Relaxed point defects in CuAlMg4Zn4Si10P20 (I-4)

Each is one defect in a periodic cell, named by the atoms that it adds and removes. Nearby atoms may have rearranged, and its site needn't be the most stable one. Unless it was free, the lattice is the bulk crystal's, which may come from another functional.

B in place of one Si atom (Al2BCu2Mg8P40Si19Zn8, charge +1), loosely relaxed in r2SCAN:
80
Lattice="0 0 10.461 0 -12.2464 0 12.2464 0 0" pbc="T T T"
Si 11.014 -8.607 0.04
Si 6.124 -6.123 0.025
Si 1.235 -3.638 0.038
Cu 0.004 -0.002 0.015
P 1.855 -11.688 1.235
P 10.397 -0.552 1.235
P 5.308 -10.396 1.342
P 0.449 -7.929 1.35
P 4.427 -6.808 1.346
P 7.818 -5.438 1.345
P 6.944 -1.855 1.338
P 9.33 -9.2 1.393
P 11.799 -4.306 1.359
P 2.917 -3.041 1.392
Si 9.866 -11.056 2.554
Zn 1.186 -9.842 2.582
Si 12.244 -6.118 2.619
Zn 11.06 -2.393 2.589
Si 2.379 -1.185 2.555
Al 6.127 -0.003 2.624
Si 4.89 -8.577 2.692
Zn 8.511 -7.323 2.657
Zn 3.732 -4.923 2.654
Si 7.354 -3.669 2.691
P 8.013 -11.439 3.884
P 11.631 -10.682 3.909
P 3.036 -9.083 3.93
P 10.429 -6.565 3.883
P 1.816 -5.686 3.883
P 9.207 -3.166 3.93
P 0.615 -1.553 3.912
P 4.238 -0.811 3.881
P 6.638 -7.982 3.973
P 5.606 -4.268 3.972
B 0.011 -12.232 4.894
Si 7.3 -9.726 5.212
Mg 11.016 -8.616 5.16
Si 2.505 -7.333 5.244
Cu 6.124 -6.127 5.224
Si 9.746 -4.914 5.244
Mg 1.231 -3.626 5.153
Si 4.957 -2.521 5.21
Mg 3.602 -11.103 5.308
Mg 8.67 -1.14 5.309
P 9.007 -9.137 6.549
P 4.272 -6.674 6.467
P 7.977 -5.57 6.469
P 3.244 -3.106 6.542
P 1.033 -11.843 6.622
P 5.647 -10.44 6.574
P 0.77 -7.996 6.576
P 11.482 -4.251 6.574
P 6.614 -1.802 6.566
P 11.189 -0.407 6.621
Zn 4.897 -8.527 7.807
Si 8.523 -7.31 7.782
Si 3.719 -4.93 7.779
Zn 7.351 -3.719 7.809
Zn 2.419 -1.303 7.844
Si 6.125 0 7.825
Zn 9.824 -10.947 7.852
Si 1.054 -9.834 7.908
Al 0.001 -6.124 7.855
Si 11.185 -2.414 7.908
P 2.986 -9.412 9.017
P 9.263 -2.844 9.022
P 7.953 -11.796 9.065
P 6.77 -7.793 9.125
P 10.367 -6.925 9.1
P 1.878 -5.323 9.099
P 5.473 -4.456 9.124
P 4.29 -0.457 9.057
P 11.628 -10.391 9.282
P 0.618 -1.857 9.278
Si 3.593 -11.063 10.432
Mg 2.443 -7.394 10.417
Mg 9.808 -4.854 10.426
Si 8.663 -1.187 10.436
Mg 7.361 -9.803 10.453
Mg 4.886 -2.443 10.45

B in place of one Si atom (Al2BCu2Mg8P40Si19Zn8, charge -1), loosely relaxed in r2SCAN:
80
Lattice="0 0 10.461 0 -12.2464 0 12.2464 0 0" pbc="T T T"
Mg 7.383 -9.812 0.012
Si 11.056 -8.657 0.005
Si 6.127 -6.122 0
Si 1.2 -3.591 0.004
Mg 4.868 -2.434 0.014
Cu 0.002 -0.002 -0.001
P 1.844 -11.689 1.258
P 5.314 -10.381 1.35
P 4.444 -6.78 1.334
P 7.807 -5.467 1.336
P 10.407 -0.556 1.256
P 9.38 -9.237 1.396
P 0.451 -7.953 1.37
P 11.802 -4.292 1.371
P 2.872 -3.009 1.397
P 6.94 -1.866 1.35
Si 9.905 -11.076 2.621
Zn 8.548 -7.35 2.648
Si 0.001 -6.121 2.616
Zn 3.703 -4.9 2.645
Si 2.343 -1.167 2.621
Al 6.126 -0.001 2.618
Zn 1.165 -9.88 2.652
Si 4.916 -8.538 2.679
Si 7.333 -3.706 2.68
Zn 11.086 -2.369 2.651
P 7.996 -11.445 3.87
P 3.08 -9.033 3.887
P 10.443 -6.58 3.893
P 1.806 -5.67 3.894
P 9.17 -3.215 3.885
P 4.253 -0.803 3.871
P 11.651 -10.738 4.034
P 6.669 -7.978 3.978
P 5.579 -4.272 3.98
P 0.598 -1.51 4.032
Si 7.331 -9.735 5.222
Mg 11.044 -8.628 5.188
Si 2.517 -7.326 5.238
Cu 6.126 -6.126 5.229
Si 9.739 -4.921 5.238
Mg 1.207 -3.618 5.186
Si 4.925 -2.511 5.223
B 0.003 0.001 5.23
Mg 3.62 -11.042 5.275
Mg 8.632 -1.205 5.274
P 1.511 -11.651 6.427
P 10.739 -0.597 6.43
P 4.274 -6.669 6.481
P 7.979 -5.577 6.482
P 5.67 -10.44 6.567
P 9.035 -9.167 6.575
P 0.806 -7.993 6.591
P 11.447 -4.253 6.59
P 3.217 -3.076 6.574
P 6.582 -1.804 6.567
Si 6.124 -12.244 7.843
Zn 9.88 -11.085 7.808
Si 1.169 -9.904 7.838
Zn 4.9 -8.547 7.814
Si 8.54 -7.329 7.781
Al 0.003 -6.124 7.844
Si 3.707 -4.913 7.78
Zn 7.35 -3.701 7.815
Si 11.08 -2.342 7.839
Zn 2.37 -1.164 7.809
P 7.954 -11.801 9.09
P 3.009 -9.379 9.063
P 6.781 -7.804 9.125
P 10.382 -6.937 9.112
P 1.868 -5.311 9.111
P 5.466 -4.442 9.125
P 9.239 -2.87 9.065
P 4.294 -0.45 9.09
P 11.691 -10.406 9.203
P 0.558 -1.844 9.203
Mg 2.436 -7.382 10.446
Mg 9.815 -4.866 10.449
Si 3.595 -11.051 10.456
Si 8.661 -1.196 10.455

B in place of one Si atom (Al2BCu2Mg8P40Si19Zn8, charge +3), relaxed in r2SCAN:
80
Lattice="0 0 10.461 0 -12.2464 0 12.2464 0 0" pbc="T T T"
Mg 7.286 -9.838 0.006
Mg 2.464 -7.328 0.017
Si 6.121 -6.097 0.029
Mg 9.771 -4.889 0.023
P 1.813 -11.573 1.172
P 10.356 -0.547 1.204
P 9.305 -9.194 1.323
P 0.427 -7.898 1.304
P 11.807 -4.295 1.32
P 4.456 -6.764 1.387
P 7.773 -5.46 1.399
P 2.901 -3.021 1.383
P 6.902 -1.921 1.403
P 5.298 -10.471 1.462
Si 2.005 -1.197 2.282
Si 9.858 -11.009 2.519
Zn 10.97 -2.432 2.533
Zn 1.191 -9.751 2.576
Zn 8.538 -7.349 2.644
Si 12.225 -6.117 2.588
Si 4.911 -8.565 2.699
Al 6.239 -0.084 2.736
Zn 3.725 -4.922 2.756
Si 7.303 -3.736 2.777
P 11.609 -10.548 3.849
P 8.094 -11.432 3.873
P 3.073 -9.088 3.878
P 10.436 -6.581 3.863
P 1.779 -5.704 3.873
P 9.17 -3.213 3.893
P 0.586 -1.663 3.885
P 6.687 -8.025 3.999
P 5.491 -4.185 4.206
P 4.913 -0.959 4.534
Si 12.214 -12.201 5.224
Si 7.376 -9.772 5.243
Mg 11.03 -8.57 5.218
Si 2.468 -7.375 5.2
Cu 6.101 -6.174 5.213
Si 9.805 -4.915 5.199
Mg 1.291 -3.672 5.205
Mg 3.681 -11.097 5.251
Mg 8.592 -1.236 5.254
B 4.902 -2.745 5.382
P 6.296 -1.545 6.191
P 4.226 -6.646 6.411
P 8.009 -5.596 6.378
P 3.331 -3.062 6.491
P 1.659 -11.615 6.57
P 5.667 -10.342 6.573
P 9.063 -9.204 6.61
P 0.803 -8.01 6.609
P 11.481 -4.25 6.578
P 10.572 -0.647 6.59
Si 3.697 -4.871 7.733
Si 6.028 -12.186 7.818
Zn 4.958 -8.475 7.814
Si 8.526 -7.368 7.771
Al 0.005 -6.125 7.839
Zn 2.422 -1.275 7.804
Zn 9.826 -11.07 7.924
Si 1.232 -9.849 7.911
Zn 7.43 -3.949 7.916
Si 11.058 -2.421 7.885
P 7.868 -11.834 9.088
P 3.081 -9.301 9.09
P 6.777 -7.77 9.142
P 10.356 -6.911 9.075
P 1.896 -5.326 9.066
P 5.451 -4.431 9.1
P 9.182 -2.902 9.053
P 4.262 -0.448 9.089
P 11.703 -10.387 9.236
P 0.571 -1.875 9.191
Si 3.655 -11.026 10.432
Si 1.221 -3.638 10.428
Cu 12.221 -0.032 10.425
Si 11.01 -8.617 10.452
Mg 4.89 -2.42 10.451
Si 8.584 -1.236 10.45

B in place of one Si atom (Al2BCu2Mg8P40Si19Zn8, atomic moments summing to 0.6 μB), loosely relaxed in r2SCAN:
80
Lattice="0 0 10.461 0 -12.2464 0 12.2464 0 0" pbc="T T T"
Si 3.628 -11.049 0.014
Si 6.119 -6.102 0.015
Mg 9.771 -4.887 0.036
Cu 0.028 -0.017 0.019
P 10.386 -0.542 1.219
P 1.893 -11.728 1.275
P 9.321 -9.207 1.337
P 0.448 -7.933 1.335
P 11.812 -4.305 1.336
P 5.325 -10.401 1.404
P 4.452 -6.764 1.375
P 7.763 -5.443 1.399
P 2.938 -3.065 1.376
P 6.923 -1.868 1.387
Si 9.825 -11.045 2.543
Zn 1.226 -9.85 2.576
Zn 8.527 -7.345 2.647
Si 0.002 -6.12 2.607
Zn 11.041 -2.397 2.575
Si 2.483 -1.236 2.617
Si 4.914 -8.54 2.696
Zn 3.76 -4.902 2.73
Al 6.093 -0.045 2.687
Si 7.288 -3.682 2.76
P 7.995 -11.444 3.875
P 11.589 -10.581 3.875
P 3.079 -9.056 3.893
P 10.437 -6.566 3.874
P 1.804 -5.685 3.893
P 9.18 -3.187 3.882
P 0.661 -1.679 3.888
P 6.672 -7.978 4.008
P 4.321 -0.978 3.997
P 5.506 -4.074 4.151
Mg 3.691 -11.099 5.21
Si 7.333 -9.748 5.24
Mg 11.027 -8.572 5.219
Si 2.499 -7.346 5.231
Cu 6.095 -6.07 5.198
Si 9.762 -4.896 5.213
Si 0.003 -0.005 5.229
Mg 1.285 -3.66 5.257
B 4.911 -2.496 5.256
Mg 8.519 -1.23 5.289
P 4.256 -6.653 6.449
P 7.985 -5.536 6.434
P 3.372 -3.019 6.446
P 6.41 -1.855 6.435
P 1.673 -11.602 6.578
P 5.666 -10.431 6.576
P 9.033 -9.162 6.593
P 0.804 -8 6.611
P 11.459 -4.244 6.593
P 10.574 -0.659 6.578
Si 3.735 -4.843 7.713
Zn 7.294 -3.648 7.744
Zn 4.907 -8.529 7.811
Si 8.517 -7.312 7.767
Al 0.008 -6.111 7.849
Zn 2.453 -1.278 7.822
Si 6.089 -0.061 7.779
Zn 9.839 -11.041 7.89
Si 1.211 -9.845 7.921
Si 11.05 -2.412 7.922
P 7.902 -11.845 9.07
P 3.048 -9.333 9.126
P 6.772 -7.783 9.126
P 10.363 -6.91 9.093
P 1.902 -5.28 9.055
P 5.478 -4.446 9.1
P 9.182 -2.919 9.085
P 4.305 -0.447 9.105
P 11.706 -10.403 9.24
P 0.578 -1.852 9.208
Mg 7.328 -9.838 10.428
Mg 4.907 -2.443 10.449
Si 11.033 -8.631 10.454
Mg 2.455 -7.31 10.458
Si 1.233 -3.611 10.459
Si 8.622 -1.221 10.455

B in place of one Si atom (Al2BCu2Mg8P40Si19Zn8, charge +2, atomic moments summing to 0.6 μB), relaxed in r2SCAN:
80
Lattice="0 0 10.461 0 -12.2464 0 12.2464 0 0" pbc="T T T"
Mg 7.293 -9.841 0.005
Mg 2.461 -7.332 0.009
Si 6.121 -6.104 0.024
Mg 9.769 -4.893 0.021
Si 8.593 -1.225 0
P 1.817 -11.583 1.184
P 10.369 -0.554 1.223
P 9.317 -9.199 1.321
P 0.431 -7.902 1.312
P 11.8 -4.297 1.324
P 4.454 -6.77 1.376
P 7.768 -5.456 1.392
P 2.889 -3.017 1.37
P 6.908 -1.911 1.399
P 5.3 -10.474 1.454
Si 2.019 -1.198 2.298
Si 9.86 -11.014 2.523
Zn 1.207 -9.752 2.582
Zn 8.535 -7.35 2.637
Si 12.225 -6.116 2.593
Zn 10.952 -2.442 2.555
Si 4.919 -8.566 2.69
Zn 3.722 -4.914 2.734
Al 6.235 -0.081 2.739
Si 7.283 -3.731 2.77
P 8.089 -11.42 3.878
P 11.613 -10.545 3.852
P 3.086 -9.079 3.885
P 10.434 -6.582 3.866
P 1.784 -5.701 3.872
P 9.152 -3.229 3.902
P 0.575 -1.666 3.885
P 6.684 -8.016 3.984
P 5.496 -4.198 4.161
P 4.893 -0.951 4.528
Si 12.216 -12.203 5.222
Si 7.365 -9.751 5.243
Mg 11.029 -8.566 5.224
Si 2.483 -7.361 5.209
Cu 6.102 -6.164 5.208
Si 9.781 -4.926 5.214
Mg 1.287 -3.671 5.207
Mg 8.585 -1.235 5.246
Mg 3.689 -11.086 5.26
B 4.9 -2.751 5.339
P 6.289 -1.551 6.182
P 4.235 -6.648 6.429
P 8 -5.615 6.411
P 3.341 -3.07 6.475
P 1.66 -11.614 6.567
P 5.671 -10.339 6.584
P 9.059 -9.193 6.608
P 0.81 -8.006 6.605
P 11.472 -4.251 6.577
P 10.569 -0.646 6.585
Si 3.701 -4.877 7.732
Si 6.035 -12.187 7.812
Zn 4.934 -8.469 7.813
Si 8.531 -7.361 7.786
Al 0.006 -6.124 7.839
Zn 2.434 -1.282 7.79
Zn 9.825 -11.057 7.913
Si 1.227 -9.847 7.908
Zn 7.434 -3.952 7.931
Si 11.063 -2.415 7.886
P 7.877 -11.838 9.086
P 3.074 -9.316 9.097
P 6.772 -7.781 9.144
P 10.367 -6.918 9.086
P 1.891 -5.32 9.068
P 5.449 -4.427 9.109
P 9.188 -2.895 9.061
P 4.27 -0.453 9.085
P 11.712 -10.396 9.229
P 0.579 -1.867 9.183
Si 3.649 -11.037 10.434
Si 11.026 -8.627 10.45
Si 1.206 -3.629 10.424
Cu 12.228 -0.027 10.437
Mg 4.886 -2.415 10.459
